Relaxed point defects in Al3CuTeS4 (C2)

Each is one defect in a periodic cell, named by the atoms that it adds and removes. Nearby atoms may have rearranged, and its site needn't be the most stable one. Unless it was free, the lattice is the bulk crystal's, which may come from another functional.

One interstitial Al atom (Al25Cu8S32Te8, charge +3), loosely relaxed in r2SCAN:
73
Lattice="0 -10.9773 0 0.172 -5.4887 -10.7657 13.3295 -2.7443 -0.1483" pbc="T T T"
Al 10.641 -16.369 -10.831
Cu 8.116 -13.622 -10.848
S 12.147 -15.119 -9.562
S 12.018 -9.601 -9.565
S 6.829 -14.991 -9.458
S 4.245 -12.278 -9.528
S 9.333 -12.225 -9.451
S 6.806 -9.467 -9.485
S 4.258 -6.77 -9.53
S 9.33 -6.75 -9.481
Te 1.866 -15.3 -9.292
Te 1.799 -9.746 -9.307
Al 10.494 -8.292 -8.319
Al 0.282 -13.606 -8.18
Al 5.508 -13.612 -8.192
Al 7.935 -10.95 -8.25
Al 5.489 -8.113 -8.196
Al 7.969 -16.293 -8.032
Al 0.169 -8.207 -8.027
Te 11.789 -12.533 -7.05
S 4.254 -14.941 -6.866
S 6.756 -12.238 -6.86
S 4.266 -9.471 -6.881
S 6.753 -6.764 -6.853
S 9.372 -14.999 -6.839
S 9.306 -9.528 -6.849
S 1.519 -6.899 -6.75
Te 12.019 -6.835 -6.771
S 1.5 -12.367 -6.731
Al 3.134 -13.608 -5.52
Cu 8.054 -13.63 -5.481
Cu 5.478 -10.854 -5.461
Al 3.138 -8.167 -5.52
Cu 5.463 -5.374 -5.462
Al 0.122 -11.132 -5.391
Al 10.554 -10.886 -5.402
Cu 8.013 -8.071 -5.43
Al 0.245 -5.751 -5.293
Al 10.322 -5.231 -5.272
S 12.055 -15.091 -4.187
S 9.251 -12.124 -4.162
S 12.07 -9.622 -4.174
S 4.19 -12.256 -4.133
S 6.774 -9.475 -4.085
S 4.177 -6.79 -4.147
S 9.245 -6.69 -4.063
S 6.74 -3.981 -4.097
Te 1.755 -9.793 -3.901
Te 1.771 -4.261 -3.87
Al 7.995 -10.85 -2.755
Al 5.446 -8.118 -2.812
Al 7.911 -5.378 -2.764
Al 5.454 -2.612 -2.806
Al 0.089 -8.213 -2.699
Al 0.044 -2.701 -2.698
Te 11.679 -12.546 -1.699
Te 11.704 -7.064 -1.665
S 6.722 -12.232 -1.485
S 4.196 -9.467 -1.496
S 6.675 -6.753 -1.473
S 9.253 -4.063 -1.466
S 4.191 -3.941 -1.479
S 1.389 -6.912 -1.352
S 9.254 -9.577 -1.343
S 1.335 -1.417 -1.315
Al 3.046 -8.138 -0.179
Al 3.026 -2.626 -0.159
Cu 5.4 -10.888 -0.101
Al 10.237 -5.504 -0.139
Cu 5.368 -5.398 -0.095
Cu 7.947 -2.718 -0.141
Al 0.027 -5.656 -0.027
Al 0.024 -0.085 -0.039

One interstitial Al atom (Al25Cu8S32Te8, charge +2, atomic moments summing to 0.5 μB), relaxed in r2SCAN:
73
Lattice="0 -10.9773 0 0.172 -5.4887 -10.7657 13.3295 -2.7443 -0.1483" pbc="T T T"
Al 10.628 -16.327 -10.84
Cu 8.131 -13.634 -10.846
Al 10.402 -10.778 -10.722
S 12.144 -15.105 -9.567
S 12.278 -9.663 -9.566
S 9.262 -17.572 -9.497
S 6.813 -14.963 -9.456
S 4.274 -12.267 -9.538
S 6.815 -9.465 -9.455
S 4.262 -6.784 -9.545
S 9.324 -12.215 -9.443
Te 1.885 -15.268 -9.294
Te 1.882 -9.82 -9.304
Al 10.193 -8.541 -8.65
Al 0.202 -13.666 -8.167
Al 5.499 -13.603 -8.182
Al 7.954 -10.951 -8.199
Al 5.498 -8.095 -8.184
Al 7.973 -16.243 -8.029
Al 0.29 -8.232 -8.04
Te 11.83 -12.499 -7.057
Te 11.861 -6.982 -6.953
S 4.252 -14.94 -6.855
S 6.758 -6.737 -6.852
S 9.373 -14.98 -6.804
S 6.74 -12.246 -6.84
S 9.248 -9.549 -6.774
S 4.277 -9.441 -6.848
S 1.451 -12.414 -6.733
S 1.553 -6.884 -6.72
Al 3.1 -13.624 -5.519
Cu 8.051 -13.611 -5.458
Al 3.139 -8.14 -5.488
Al 0.106 -11.149 -5.391
Cu 5.466 -10.867 -5.445
Al 10.542 -10.888 -5.395
Cu 7.984 -8.065 -5.401
Al 0.161 -5.725 -5.36
Cu 5.465 -5.37 -5.45
Al 10.373 -5.32 -5.348
S 12.051 -15.13 -4.209
S 12.053 -9.612 -4.167
S 4.17 -12.274 -4.135
S 9.271 -12.143 -4.13
S 6.753 -9.486 -4.066
S 4.189 -6.776 -4.113
S 9.265 -6.703 -4.067
S 6.749 -3.986 -4.089
Te 1.741 -9.791 -3.902
Te 1.713 -4.28 -3.906
Al 7.998 -10.857 -2.752
Al 5.46 -8.108 -2.79
Al 13.357 -5.459 -2.829
Al 7.953 -5.377 -2.769
Al 5.457 -2.617 -2.812
Al 0.079 -8.198 -2.699
Te 11.723 -12.553 -1.648
Te 11.673 -6.972 -1.561
S 6.718 -12.237 -1.483
S 4.192 -9.446 -1.484
S 6.706 -6.743 -1.47
S 4.194 -3.959 -1.5
S 9.275 -4.029 -1.501
S 9.27 -9.547 -1.394
S 1.38 -6.894 -1.356
S 1.409 -1.424 -1.377
Al 3.035 -8.113 -0.172
Al 3.031 -2.656 -0.165
Cu 5.4 -10.881 -0.104
Cu 5.391 -5.378 -0.107
Cu 7.999 -2.724 -0.105
Al 0.022 -5.626 -0.023
Al 0.116 -0.135 -0.043

S in place of one Cu atom (Al24Cu7S33Te8, charge +1), relaxed in r2SCAN:
72
Lattice="0 -10.9773 0 0.172 -5.4887 -10.7657 13.3295 -2.7443 -0.1483" pbc="T T T"
Al 10.508 -16.419 -10.79
Al 10.54 -10.91 -10.794
S 5.279 -15.72 -10.399
S 12.09 -15.178 -9.563
S 12.147 -9.684 -9.571
S 4.252 -12.231 -9.514
S 6.841 -9.531 -9.456
S 9.285 -6.747 -9.496
S 6.908 -14.717 -9.416
S 9.384 -12.206 -9.432
Te 1.783 -15.295 -9.28
Te 1.759 -9.875 -9.29
S 4.018 -7.038 -9.336
Al 13.435 -16.456 -8.214
Al 5.49 -8.253 -8.166
Al 8.077 -16.451 -8.124
Al 5.465 -13.466 -8.073
Al 8.095 -10.867 -8.124
Al 0.142 -8.249 -8.082
Te 11.832 -12.57 -6.977
Te 11.778 -7.085 -7.033
S 4.272 -14.939 -6.87
S 6.716 -6.787 -6.905
S 9.308 -15.064 -6.842
S 6.81 -12.204 -6.806
S 4.249 -9.556 -6.8
S 9.375 -9.559 -6.792
S 1.462 -12.428 -6.725
S 1.458 -6.947 -6.726
Al 3.059 -13.677 -5.517
Cu 8.054 -13.66 -5.453
Al 13.407 -8.454 -5.54
Al 3.077 -8.192 -5.533
Cu 8.045 -8.147 -5.498
Cu 5.469 -5.425 -5.483
Al 0.125 -11.193 -5.35
Cu 5.46 -10.924 -5.399
Al 10.442 -10.916 -5.403
Al 10.434 -5.414 -5.444
S 12.048 -15.171 -4.196
S 12.041 -9.677 -4.183
S 4.149 -12.345 -4.135
S 9.286 -12.245 -4.091
S 6.793 -9.538 -4.088
S 4.175 -6.841 -4.144
S 9.255 -6.716 -4.119
S 6.748 -4.06 -4.115
Te 1.755 -9.802 -3.851
Te 1.708 -4.35 -3.912
Al 5.608 -8.057 -2.91
Al 7.987 -10.969 -2.754
Al 13.366 -10.975 -2.838
Al 13.361 -5.512 -2.849
Al 8.033 -5.363 -2.783
Al 5.461 -2.694 -2.834
Te 11.704 -12.567 -1.638
S 6.707 -12.351 -1.56
Te 11.672 -7.084 -1.648
S 6.727 -6.719 -1.497
S 4.171 -4.019 -1.507
S 9.245 -9.605 -1.419
S 4.265 -9.329 -1.403
S 9.295 -4.077 -1.415
S 1.371 -1.48 -1.351
S 1.357 -6.919 -1.343
Cu 8.072 -8.06 -0.159
Al 2.958 -2.781 -0.156
Al 13.275 -8.455 -0.148
Cu 5.395 -5.38 -0.098
Cu 7.941 -2.704 -0.132
Al 2.914 -8.089 -0.047
Al 0.003 -0.223 -0.018

S in place of one Al atom (Al23Cu8S33Te8, charge +1), loosely relaxed in r2SCAN:
72
Lattice="0 -10.9773 0 0.172 -5.4887 -10.7657 13.3295 -2.7443 -0.1483" pbc="T T T"
Al 10.536 -16.429 -10.779
Cu 8.117 -13.726 -10.846
Al 10.514 -10.907 -10.766
Cu 8.124 -8.203 -10.831
Al 0.196 -5.685 -10.748
S 3.972 -12.061 -9.666
S 6.916 -15.15 -9.587
S 12.13 -15.165 -9.576
S 12.106 -9.634 -9.564
S 9.302 -12.223 -9.454
S 6.781 -9.557 -9.461
S 4.239 -6.844 -9.538
S 9.374 -6.792 -9.468
Te 1.849 -15.268 -9.288
Te 1.76 -9.78 -9.286
Al 8.102 -16.426 -8.17
Al 13.429 -10.948 -8.237
Al 5.511 -8.159 -8.196
Al 0.136 -13.723 -8.096
Al 8.048 -10.885 -8.148
S 5.583 -13.537 -7.862
Te 11.779 -12.563 -7.028
Te 11.793 -7.064 -7.016
S 4.251 -9.481 -6.854
S 6.761 -6.775 -6.887
S 9.325 -15.067 -6.799
S 1.468 -12.397 -6.754
S 9.282 -9.587 -6.772
S 4.449 -14.866 -6.737
S 1.463 -6.925 -6.742
S 6.813 -12.237 -6.621
Al 13.408 -8.444 -5.553
Al 13.41 -13.914 -5.546
Al 3.029 -13.57 -5.486
Al 3.06 -8.177 -5.529
Cu 8.028 -8.127 -5.461
Cu 8.111 -13.677 -5.378
Al 10.432 -10.916 -5.417
Cu 5.474 -10.832 -5.406
Cu 5.536 -5.462 -5.416
Al 10.431 -5.416 -5.404
S 12.047 -15.156 -4.199
S 12.011 -9.655 -4.211
S 4.16 -6.826 -4.151
S 4.167 -12.275 -4.113
S 9.249 -6.724 -4.08
S 9.286 -12.207 -4.037
S 6.761 -9.49 -4.035
S 6.762 -4.035 -4.035
Te 1.705 -9.807 -3.908
Te 1.724 -4.311 -3.941
Al 13.321 -10.976 -2.878
Al 5.429 -8.137 -2.779
Al 13.367 -5.473 -2.84
Al 5.444 -2.646 -2.798
Al 7.995 -10.881 -2.725
Al 7.999 -5.42 -2.718
Te 11.714 -12.575 -1.623
Te 11.692 -7.062 -1.639
S 6.707 -12.281 -1.479
S 4.17 -9.452 -1.454
S 6.683 -6.775 -1.465
S 4.155 -3.963 -1.516
S 9.29 -9.573 -1.399
S 1.308 -6.911 -1.433
S 9.259 -4.088 -1.395
S 1.376 -1.436 -1.352
Al 13.321 -8.442 -0.171
Al 2.957 -8.078 -0.212
Al 2.968 -2.695 -0.151
Cu 5.431 -10.958 -0.082
Cu 5.263 -5.461 -0.146

Te in place of one Cu atom (Al24Cu7S32Te9, charge +3), loosely relaxed in r2SCAN:
72
Lattice="0 -10.9773 0 0.172 -5.4887 -10.7657 13.3295 -2.7443 -0.1483" pbc="T T T"
Al 13.491 -13.935 -10.897
Al 10.548 -16.395 -10.779
Cu 8.04 -13.688 -10.838
Al 10.547 -10.928 -10.786
S 12.109 -15.158 -9.551
S 12.119 -9.679 -9.559
S 9.21 -17.634 -9.516
S 4.26 -12.31 -9.543
S 9.312 -12.236 -9.481
S 6.802 -9.531 -9.457
S 4.18 -6.903 -9.452
Te 1.814 -9.846 -9.275
Te 1.79 -15.331 -9.249
S 7.016 -14.677 -9.015
Al 13.428 -16.461 -8.209
Al 5.517 -8.19 -8.162
Al 8.069 -10.88 -8.134
Al 0.141 -8.236 -8.091
Al 8.159 -16.418 -7.953
Al 5.391 -13.45 -7.965
Te 11.797 -12.571 -7.046
Te 11.75 -7.067 -7.024
S 4.208 -14.941 -6.808
S 6.776 -12.165 -6.754
S 9.346 -9.552 -6.829
S 4.244 -9.491 -6.83
S 6.747 -6.796 -6.844
S 9.4 -15.061 -6.692
S 1.44 -12.414 -6.737
S 1.451 -6.918 -6.749
Al 13.396 -13.945 -5.526
Al 2.969 -13.665 -5.489
Al 10.483 -10.895 -5.47
Al 13.389 -8.447 -5.55
Al 3.027 -8.157 -5.546
Cu 8.076 -8.169 -5.463
Cu 5.466 -5.421 -5.485
Cu 8.029 -13.642 -5.431
Cu 5.418 -10.877 -5.409
Al 10.489 -5.447 -5.323
S 12.017 -9.659 -4.194
S 4.132 -6.794 -4.168
S 12.049 -15.148 -4.134
S 4.105 -12.318 -4.132
S 9.322 -12.222 -4.137
S 6.735 -9.516 -4.07
S 6.742 -4.081 -4.111
S 9.254 -6.764 -4.046
Te 1.689 -9.784 -3.905
Te 1.685 -4.357 -3.892
Al 8.091 -10.883 -2.853
Al 5.487 -8.042 -2.916
Al 5.348 -2.77 -2.921
Al 13.334 -10.959 -2.844
Al 8.01 -5.411 -2.746
Al 0.047 -2.745 -2.674
S 6.853 -12.5 -1.732
Te 11.688 -12.573 -1.631
S 4.077 -9.385 -1.559
Te 11.703 -7.086 -1.625
S 6.658 -6.763 -1.472
S 4.155 -4.009 -1.479
S 9.264 -9.577 -1.413
S 1.369 -6.922 -1.357
S 9.278 -4.102 -1.409
S 1.386 -1.442 -1.346
Te 5.918 -10.498 -0.266
Cu 5.375 -5.395 -0.094
Al 13.318 -2.974 -0.149
Cu 7.955 -2.751 -0.088
Al 2.951 -2.72 -0.147
Al 2.842 -8.13 -0.045

Te in place of one Cu atom (Al24Cu7S32Te9, charge +1), loosely relaxed in r2SCAN:
72
Lattice="0 -10.9773 0 0.172 -5.4887 -10.7657 13.3295 -2.7443 -0.1483" pbc="T T T"
Al 10.499 -16.416 -10.795
Al 10.544 -10.886 -10.803
Te 5.238 -15.934 -10.307
S 12.066 -15.165 -9.564
S 12.145 -9.67 -9.573
S 4.288 -12.265 -9.531
S 9.373 -12.171 -9.454
S 6.842 -9.522 -9.459
S 9.299 -6.744 -9.484
Te 1.747 -15.263 -9.285
Te 1.76 -9.894 -9.28
S 3.958 -7.088 -9.271
S 7.098 -14.686 -9.23
Al 13.398 -16.447 -8.212
Al 8.165 -16.426 -8.058
Al 5.508 -13.474 -8.059
Al 8.097 -10.858 -8.118
Al 5.537 -8.275 -8.119
Al 0.131 -8.245 -8.086
Te 11.794 -12.563 -7.02
Te 11.774 -7.088 -7.011
S 4.264 -14.922 -6.871
S 6.742 -6.774 -6.905
S 6.812 -12.173 -6.778
S 4.249 -9.557 -6.798
S 9.374 -9.536 -6.801
S 9.389 -15.079 -6.743
S 1.434 -12.427 -6.733
S 1.45 -6.943 -6.737
Al 13.405 -13.932 -5.531
Al 3.042 -13.665 -5.524
Cu 8.066 -13.647 -5.451
Al 13.413 -8.452 -5.536
Al 3.061 -8.188 -5.541
Cu 8.047 -8.144 -5.489
Cu 5.466 -5.414 -5.521
Cu 5.46 -10.908 -5.376
Al 10.454 -10.894 -5.424
Al 10.472 -5.45 -5.361
S 12.06 -15.168 -4.164
S 12.038 -9.663 -4.184
S 4.167 -6.806 -4.202
S 4.139 -12.339 -4.139
S 9.306 -12.222 -4.112
S 6.779 -9.514 -4.081
S 9.257 -6.754 -4.076
S 6.753 -4.082 -4.142
Te 1.7 -9.806 -3.907
Te 1.72 -4.342 -3.914
Al 5.54 -8.046 -2.921
Al 5.465 -2.711 -2.882
Al 13.359 -10.968 -2.841
Al 8 -10.947 -2.787
Al 8.017 -5.381 -2.777
Al 0.056 -2.762 -2.693
Te 11.693 -12.562 -1.641
S 6.774 -12.412 -1.64
S 4.095 -9.308 -1.628
Te 11.688 -7.07 -1.64
S 6.701 -6.734 -1.5
S 4.189 -4.003 -1.498
S 9.236 -9.6 -1.42
S 9.289 -4.075 -1.432
S 1.346 -6.92 -1.34
S 1.391 -1.461 -1.344
Al 13.27 -8.467 -0.152
Cu 8.072 -8.054 -0.169
Al 13.325 -2.954 -0.166
Al 2.917 -2.814 -0.171
Al 2.953 -8.122 -0.084
Cu 5.397 -5.385 -0.1
Cu 7.957 -2.702 -0.121

Te in place of one Al atom (Al23Cu8S32Te9, charge +1), loosely relaxed in r2SCAN:
72
Lattice="0 -10.9773 0 0.172 -5.4887 -10.7657 13.3295 -2.7443 -0.1483" pbc="T T T"
Cu 8.123 -13.623 -10.849
Cu 5.55 -10.908 -10.814
Al 10.505 -10.917 -10.801
Cu 8.129 -8.176 -10.835
Al 0.174 -5.734 -10.763
S 11.744 -14.969 -9.823
S 12.139 -9.714 -9.573
S 4.186 -6.781 -9.578
S 6.814 -14.975 -9.456
S 4.249 -12.309 -9.483
S 9.307 -6.707 -9.486
S 9.323 -12.181 -9.442
S 6.794 -9.473 -9.438
Te 1.753 -9.868 -9.315
Te 1.96 -15.516 -9.186
Al 8.042 -16.357 -8.153
Te 13.453 -16.253 -8.222
Al 5.56 -13.598 -8.151
Al 13.452 -11.021 -8.221
Al 5.491 -8.102 -8.164
Al 8.065 -10.835 -8.135
Te 11.648 -7.253 -7.095
Te 11.819 -12.614 -6.987
S 4.226 -9.452 -6.876
S 6.758 -6.75 -6.873
S 9.333 -15.056 -6.814
S 4.32 -14.939 -6.807
S 6.796 -12.213 -6.846
S 9.39 -9.534 -6.745
S 1.442 -6.98 -6.717
S 1.836 -12.256 -6.472
Cu 8.05 -13.649 -5.465
Cu 5.446 -10.89 -5.477
Al 3.083 -8.173 -5.495
Cu 8.013 -8.139 -5.467
Al 3.236 -13.672 -5.364
Al 10.459 -10.936 -5.372
Al 0.088 -5.735 -5.378
Cu 5.496 -5.414 -5.429
Al 10.387 -5.426 -5.43
Al 0.196 -11.159 -5.334
S 12.08 -15.203 -4.286
S 12.051 -9.691 -4.16
S 9.24 -12.219 -4.071
S 6.689 -9.485 -4.102
S 4.161 -6.805 -4.136
S 9.231 -6.725 -4.09
S 4.265 -12.287 -4.012
S 6.76 -4.016 -4.049
Te 1.71 -4.352 -3.897
Te 1.761 -9.778 -3.824
Al 13.359 -5.49 -2.879
Al 7.913 -10.883 -2.812
Al 5.436 -8.112 -2.792
Al 0.052 -8.243 -2.657
Al 7.98 -5.394 -2.739
Al 5.5 -2.671 -2.724
Te 11.654 -7.031 -1.717
Te 11.706 -12.59 -1.624
S 4.189 -9.456 -1.454
S 9.152 -9.528 -1.524
S 6.674 -6.747 -1.468
S 4.175 -3.996 -1.452
S 6.714 -12.248 -1.441
S 9.251 -4.073 -1.402
S 1.362 -1.452 -1.379
S 1.332 -6.99 -1.243
Al 10.19 -10.909 -0.171
Al 13.214 -8.414 -0.212
Al 2.938 -2.706 -0.173
Cu 5.403 -10.895 -0.084
Al 3.027 -8.184 -0.093

Cu in place of one S atom (Al24Cu9S31Te8, charge +1), loosely relaxed in r2SCAN:
72
Lattice="0 -10.9773 0 0.172 -5.4887 -10.7657 13.3295 -2.7443 -0.1483" pbc="T T T"
Cu 8.11 -8.135 -10.852
Al 10.505 -16.388 -10.771
Cu 8.094 -13.641 -10.83
Al 10.496 -10.903 -10.795
Al 0.186 -5.716 -10.731
S 12.132 -15.152 -9.568
S 12.124 -9.674 -9.553
S 4.242 -12.281 -9.522
S 9.319 -12.211 -9.458
S 6.791 -15.003 -9.431
S 6.828 -9.495 -9.433
S 4.259 -6.755 -9.436
S 9.312 -6.711 -9.448
Te 1.835 -15.254 -9.255
Te 1.804 -9.807 -9.259
Al 13.435 -16.438 -8.193
Al 5.513 -13.599 -8.199
Al 13.444 -10.983 -8.209
Al 5.539 -8.146 -8.152
Al 8.081 -16.348 -8.113
Al 8.052 -10.892 -8.121
Cu 3.982 -15.47 -7.41
Te 11.801 -12.583 -7
Te 11.775 -7.084 -7.007
S 9.343 -15.043 -6.764
S 1.499 -12.465 -6.751
S 6.75 -12.283 -6.849
S 9.311 -9.584 -6.752
S 4.265 -9.464 -6.845
S 6.741 -6.72 -6.847
S 1.458 -6.92 -6.731
Al 3.215 -13.883 -5.718
Cu 5.464 -10.911 -5.459
Al 13.404 -8.445 -5.508
Al 3.052 -8.188 -5.522
Cu 8.019 -8.137 -5.453
Cu 8.03 -13.642 -5.441
Al 0.137 -11.222 -5.399
Al 10.421 -10.934 -5.381
Cu 5.455 -5.451 -5.444
Al 10.433 -5.417 -5.383
S 4.159 -12.439 -4.296
S 12.069 -15.159 -4.186
S 12.04 -9.694 -4.171
S 6.719 -9.51 -4.068
S 4.127 -6.818 -4.148
S 9.235 -6.717 -4.064
S 6.688 -4.031 -4.086
S 9.239 -12.223 -4.04
Te 1.739 -9.842 -3.9
Te 1.746 -4.345 -3.929
Al 5.436 -8.133 -2.803
Al 5.403 -2.642 -2.814
Al 7.961 -10.88 -2.739
Al 0.06 -8.249 -2.698
Al 7.961 -5.392 -2.748
Al 0.085 -2.734 -2.71
Te 11.728 -12.56 -1.595
Te 11.718 -7.052 -1.644
S 6.644 -12.251 -1.492
S 4.17 -9.453 -1.465
S 6.655 -6.752 -1.476
S 9.224 -9.56 -1.38
S 1.372 -6.917 -1.358
S 9.23 -4.067 -1.408
S 4.155 -3.919 -1.415
S 1.392 -1.415 -1.329
Al 2.997 -8.12 -0.168
Cu 5.377 -10.897 -0.089
Cu 5.38 -5.379 -0.072
Al 2.973 -2.626 -0.08
Al 0.005 -5.68 0

Cu in place of one S atom (Al24Cu9S31Te8, charge -1), loosely relaxed in r2SCAN:
72
Lattice="0 -10.9773 0 0.172 -5.4887 -10.7657 13.3295 -2.7443 -0.1483" pbc="T T T"
Al 13.485 -8.418 -10.882
Cu 5.538 -16.403 -10.804
Cu 8.104 -13.643 -10.833
Al 10.522 -10.931 -10.764
Cu 8.117 -8.188 -10.797
Cu 5.474 -10.938 -10.729
S 11.946 -15.102 -9.746
S 12.108 -9.675 -9.558
S 4.218 -6.815 -9.47
S 9.321 -6.708 -9.474
S 6.808 -14.993 -9.415
S 9.325 -12.227 -9.443
S 6.803 -9.536 -9.405
S 4.062 -12.354 -9.339
Te 1.705 -9.868 -9.255
Te 1.666 -15.209 -9.197
Al 13.338 -16.1 -8.176
Al 13.399 -10.957 -8.16
Al 8.08 -16.365 -8.111
Al 5.518 -13.676 -8.091
Al 8.078 -10.901 -8.095
Al 5.53 -8.128 -8.148
Cu 2.216 -12.076 -7.541
Te 11.786 -7.045 -7.07
Te 11.861 -12.592 -6.962
S 9.343 -15.058 -6.761
S 6.759 -12.253 -6.829
S 9.354 -9.589 -6.755
S 4.263 -9.453 -6.834
S 6.779 -6.76 -6.838
S 4.288 -14.914 -6.717
S 1.463 -6.914 -6.74
Al 0.488 -11.62 -5.906
Al 3.175 -13.254 -5.633
Al 3.037 -8.191 -5.487
Cu 8.034 -13.663 -5.435
Cu 5.447 -10.909 -5.414
Al 10.483 -10.942 -5.395
Cu 8.051 -8.156 -5.441
Al 0.115 -5.611 -5.408
Cu 5.474 -5.439 -5.411
Al 10.494 -5.427 -5.41
S 12.257 -15.17 -4.412
S 12.08 -9.643 -4.207
S 9.224 -12.196 -4.07
S 4.125 -6.83 -4.116
S 9.256 -6.696 -4.064
S 4.253 -12.259 -3.959
Te 1.689 -9.903 -4.028
S 6.705 -9.47 -4.041
Te 1.786 -4.179 -4.029
S 6.742 -4.04 -4.006
Al 7.928 -10.885 -2.758
Al 0.071 -8.289 -2.793
Al 5.377 -8.139 -2.756
Al 0.112 -2.692 -2.766
Al 7.974 -5.418 -2.703
Al 5.459 -2.685 -2.715
Te 11.707 -12.601 -1.692
Te 11.723 -6.987 -1.704
S 9.195 -9.547 -1.455
S 6.692 -12.263 -1.42
S 4.134 -9.455 -1.39
S 1.347 -6.954 -1.382
S 6.62 -6.763 -1.427
S 9.243 -4.097 -1.363
S 4.147 -4.009 -1.398
S 1.38 -1.443 -1.283
Al 13.249 -8.461 -0.233
Al 10.281 -10.931 -0.123
Al 2.872 -8.208 -0.085
Al 2.988 -2.682 -0.089

Cu in place of one S atom (Al24Cu9S31Te8, charge -3), relaxed in r2SCAN:
72
Lattice="0 -10.9773 0 0.172 -5.4887 -10.7657 13.3295 -2.7443 -0.1483" pbc="T T T"
Al 10.426 -16.446 -10.851
Al 13.497 -8.439 -10.879
Al 10.596 -11.011 -10.821
Al 0.481 -11.681 -10.082
S 11.762 -15.17 -9.57
S 12.074 -9.642 -9.567
S 4.248 -12.378 -9.538
S 9.303 -12.211 -9.478
S 4.325 -6.76 -9.511
S 9.267 -6.766 -9.483
S 6.88 -15 -9.439
S 6.785 -9.53 -9.425
Te 1.647 -15.307 -9.165
Te 1.82 -9.581 -9.214
Al 5.548 -13.672 -8.169
Al 5.541 -8.108 -8.156
Al 8.102 -16.382 -8.101
Al 13.318 -16.063 -8.08
Al 8.075 -10.888 -8.128
Al 13.396 -10.862 -8.142
Cu 1.971 -12.04 -7.844
Te 11.819 -12.492 -6.964
Te 11.771 -7.076 -6.999
S 6.781 -12.262 -6.871
S 4.319 -14.906 -6.79
S 9.291 -9.559 -6.756
S 4.311 -9.4 -6.789
S 6.778 -6.745 -6.833
S 9.353 -15.12 -6.699
S 1.439 -6.875 -6.644
Al 3.106 -13.16 -5.937
Al 0.197 -11.713 -5.851
Cu 5.472 -10.919 -5.453
Al 13.399 -8.354 -5.466
Al 2.998 -8.201 -5.464
Cu 8.036 -13.666 -5.448
Al 10.474 -10.883 -5.408
Cu 8.029 -8.132 -5.417
Cu 5.448 -5.423 -5.415
Al 10.494 -5.483 -5.311
S 12.023 -15.177 -4.156
S 4.209 -12.301 -4.133
S 9.228 -12.181 -4.103
Te 1.565 -9.922 -4.09
S 12.055 -9.652 -4.128
S 6.691 -9.484 -4.051
S 4.098 -6.825 -4.102
Te 1.722 -4.058 -4.109
S 9.258 -6.775 -3.997
S 6.747 -4.056 -4.027
Al 7.932 -10.891 -2.783
Al 5.361 -8.153 -2.77
Al 13.314 -5.516 -2.821
Al 5.416 -2.668 -2.818
Al 0.076 -8.278 -2.708
Al 7.984 -5.439 -2.712
Te 11.697 -12.584 -1.653
S 6.69 -12.292 -1.496
S 9.191 -9.586 -1.463
S 6.619 -6.771 -1.467
S 4.143 -9.516 -1.441
Te 11.969 -7.154 -1.369
S 9.256 -4.143 -1.37
S 4.125 -3.932 -1.44
S 1.349 -1.407 -1.357
S 1.355 -7.036 -1.221
Cu 5.448 -10.885 -0.095
Al 2.9 -8.311 -0.052
Cu 7.948 -8.145 -0.116
Cu 5.319 -5.398 -0.077
Cu 7.927 -2.738 -0.09
Al 2.992 -2.552 -0.134

Cu in place of one S atom (Al24Cu9S31Te8, charge -2, atomic moments summing to 0.5 μB), loosely relaxed in r2SCAN:
72
Lattice="0 -10.9773 0 0.172 -5.4887 -10.7657 13.3295 -2.7443 -0.1483" pbc="T T T"
Al 10.463 -16.431 -10.861
Al 13.43 -14.006 -10.888
Cu 5.545 -16.401 -10.816
Cu 8.114 -13.657 -10.838
Cu 5.523 -10.936 -10.788
Al 10.527 -10.937 -10.763
Cu 8.12 -8.191 -10.816
Al 0.187 -5.699 -10.754
S 11.918 -15.132 -9.673
S 12.122 -9.687 -9.571
S 4.212 -12.36 -9.479
S 9.306 -12.218 -9.451
S 4.237 -6.84 -9.489
S 9.315 -6.73 -9.467
S 6.83 -15.011 -9.428
S 6.805 -9.527 -9.415
Te 1.669 -15.26 -9.223
Te 1.706 -9.898 -9.174
Al 8.081 -16.379 -8.109
Al 13.424 -16.072 -8.138
Al 5.522 -13.676 -8.133
Al 13.385 -10.959 -8.131
Al 8.067 -10.889 -8.098
Al 5.526 -8.137 -8.145
Cu 2.026 -12.04 -7.427
Te 11.829 -7.012 -7.051
Te 11.782 -12.527 -6.917
S 6.765 -12.259 -6.847
S 9.312 -9.549 -6.76
S 4.268 -9.447 -6.814
S 6.775 -6.766 -6.846
S 9.336 -15.085 -6.741
S 4.328 -14.938 -6.747
S 1.456 -6.924 -6.711
Al 0.311 -11.576 -5.811
Al 3.171 -13.247 -5.746
Al 3.021 -8.206 -5.463
Cu 8.033 -13.661 -5.438
Cu 5.45 -10.931 -5.416
Al 10.447 -10.882 -5.388
Cu 8.025 -8.15 -5.428
Al 0.098 -5.626 -5.389
Cu 5.477 -5.442 -5.41
Al 10.489 -5.45 -5.381
S 12.111 -15.168 -4.271
S 12.061 -9.632 -4.175
S 9.214 -12.18 -4.076
S 4.13 -6.831 -4.114
S 9.251 -6.729 -4.052
Te 1.763 -4.172 -4.063
S 4.235 -12.298 -4.007
Te 1.614 -9.877 -4.011
S 6.697 -9.487 -4.042
S 6.746 -4.045 -4.011
Al 7.919 -10.894 -2.753
Al 5.38 -8.147 -2.762
Al 0.061 -2.741 -2.767
Al 0.073 -8.251 -2.744
Al 7.981 -5.427 -2.715
Al 5.443 -2.688 -2.736
Te 11.714 -12.583 -1.671
Te 11.736 -7.044 -1.625
S 6.651 -6.78 -1.453
S 6.685 -12.277 -1.432
S 9.195 -9.577 -1.447
S 4.139 -9.476 -1.418
S 9.248 -4.108 -1.372
S 4.147 -4.016 -1.41
S 1.349 -6.947 -1.319
S 1.362 -1.517 -1.301
Al 2.898 -8.235 -0.072
Al 2.973 -2.72 -0.074
